Relaxed crystal structures

Pb3Ta4O13 (R3m), relaxed in r2SCAN+rVV10:
{"group": "R3m", "cell": {"a": 7.462, "c": 18.241}, "sites": [["Pb", "9b", 0.1644, 0.8356, 0.3333], ["Ta", "3a", 0, 0, 0.0082], ["Ta", "9b", 0.833, 0.167, 0.1737], ["O", "9b", 0.8754, 0.1246, 0.0714], ["O", "9b", 0.123, 0.877, 0.2], ["O", "9b", 0.1278, 0.8722, 0.9493], ["O", "9b", 0.8774, 0.1226, 0.8225], ["O", "3a", 0, 0, 0.3612]]}

PbWO4 (I41/amd), relaxed in r2SCAN+rVV10:
{"group": "I4_1/amd", "origin": 2, "cell": {"a": 7.694, "c": 6.919}, "sites": [["Pb", "4a", 0, 0.75, 0.125], ["W", "4b", 0, 0.25, 0.375], ["O", "16h", 0, 0.4326, 0.2173]]}

PbTh2O5 (C2/m), relaxed in r2SCAN+rVV10:
{"group": "C2/m", "cell": {"a": 21.49, "b": 3.886, "c": 6.97, "beta": 117.2}, "sites": [["Th", "2a", 0, 0, 0], ["Th", "2d", 0, 0.5, 0.5], ["Th", "4i", 0.3334, 0, 0.5939], ["Pb", "4i", 0.1636, 0, 0.8837], ["O", "4i", 0.5408, 0, 0.2261], ["O", "4i", 0.8737, 0, 0.8167], ["O", "4i", 0.0425, 0, 0.7246], ["O", "4i", 0.2279, 0, 0.6135], ["O", "4i", 0.3716, 0, 0.33]]}

PbV2O6 (C2/m), relaxed in r2SCAN+rVV10:
{"group": "C2/m", "cell": {"a": 9.914, "b": 3.666, "c": 7.369, "beta": 103.04}, "sites": [["Pb", "2a", 0, 0, 0], ["V", "4i", 0.2248, 0, 0.6581], ["O", "4i", 0.0704, 0, 0.6984], ["O", "4i", 0.3388, 0, 0.8662], ["O", "4i", 0.2528, 0, 0.4014]]}

Pb2Th5O12 (C2/m), no spin, relaxed in r2SCAN+rVV10:
{"group": "C2/m", "cell": {"a": 13.151, "b": 3.903, "c": 12.168, "beta": 92.57}, "sites": [["Pb", "4i", 0.1366, 0, 0.0858], ["Th", "4i", 0.441, 0, 0.2278], ["Th", "4i", 0.7214, 0, 0.3579], ["Th", "2c", 0, 0, 0.5], ["O", "4i", 0.9644, 0, 0.1186], ["O", "4i", 0.2664, 0, 0.2535], ["O", "4i", 0.5393, 0, 0.3941], ["O", "4i", 0.8196, 0, 0.5375], ["O", "4i", 0.099, 0, 0.6683], ["O", "4i", 0.384, 0, 0.8126]]}

PbThO3 (C2/m), no spin, relaxed in r2SCAN+rVV10:
{"group": "C2/m", "cell": {"a": 13.859, "b": 3.816, "c": 7.143, "beta": 115.03}, "sites": [["Pb", "4i", 0.1195, 0, 0.9262], ["Th", "4i", 0.3755, 0, 0.5601], ["O", "4i", 0.9375, 0, 0.7812], ["O", "4i", 0.2224, 0, 0.6219], ["O", "4i", 0.4297, 0, 0.2908]]}

Sr4PbO5 (C2/m), relaxed in r2SCAN+rVV10:
{"group": "C2/m", "cell": {"a": 12.082, "b": 3.641, "c": 8.92, "beta": 119.62}, "sites": [["Sr", "4i", 0.2027, 0, 0.7999], ["Sr", "4i", 0.4024, 0, 0.6031], ["Pb", "2a", 0, 0, 0], ["O", "2c", 0, 0, 0.5], ["O", "4i", 0.2023, 0, 0.3053], ["O", "4i", 0.3951, 0, 0.1041]]}

Ca4PbO5 (C2/m), relaxed in r2SCAN+rVV10:
{"group": "C2/m", "cell": {"a": 11.437, "b": 3.43, "c": 8.465, "beta": 119.71}, "sites": [["Ca", "4i", 0.2013, 0, 0.7961], ["Ca", "4i", 0.4017, 0, 0.5985], ["Pb", "2a", 0, 0, 0], ["O", "2c", 0, 0, 0.5], ["O", "4i", 0.2057, 0, 0.3135], ["O", "4i", 0.39, 0, 0.1119]]}

Ca4PbO5 (P21/m), no spin, relaxed in r2SCAN+rVV10:
{"group": "P2_1/m", "cell": {"a": 8.485, "b": 3.427, "c": 10.326, "beta": 106.09}, "sites": [["Pb", "2e", 0.9567, 0.25, 0.8467], ["Ca", "2e", 0.3574, 0.25, 0.0516], ["Ca", "2e", 0.7418, 0.25, 0.2526], ["Ca", "2e", 0.1526, 0.25, 0.4513], ["Ca", "2e", 0.5472, 0.25, 0.647], ["O", "2e", 0.1856, 0.75, 0.9438], ["O", "2e", 0.549, 0.75, 0.1558], ["O", "2e", 0.949, 0.75, 0.3554], ["O", "2e", 0.3472, 0.75, 0.5474], ["O", "2e", 0.735, 0.75, 0.7379]]}

Ca4PbO5 (R-3m), no spin, relaxed in r2SCAN+rVV10:
{"group": "R-3m", "cell": {"a": 3.424, "c": 42.503}, "sites": [["Ca", "6c", 0, 0, 0.1989], ["Ca", "6c", 0, 0, 0.4033], ["Pb", "3a", 0, 0, 0], ["O", "3b", 0, 0, 0.5], ["O", "6c", 0, 0, 0.1023], ["O", "6c", 0, 0, 0.2941]]}

Sr4PbO5 (P21/m), relaxed in r2SCAN+rVV10:
{"group": "P2_1/m", "cell": {"a": 8.928, "b": 3.64, "c": 10.939, "beta": 105.93}, "sites": [["Pb", "2e", 0.9568, 0.25, 0.8468], ["Sr", "2e", 0.3481, 0.25, 0.0505], ["Sr", "2e", 0.7461, 0.25, 0.2509], ["Sr", "2e", 0.1509, 0.25, 0.4477], ["Sr", "2e", 0.5497, 0.25, 0.6495], ["O", "2e", 0.163, 0.75, 0.9423], ["O", "2e", 0.5484, 0.75, 0.1512], ["O", "2e", 0.9502, 0.75, 0.3501], ["O", "2e", 0.3478, 0.75, 0.548], ["O", "2e", 0.7427, 0.75, 0.7435]]}
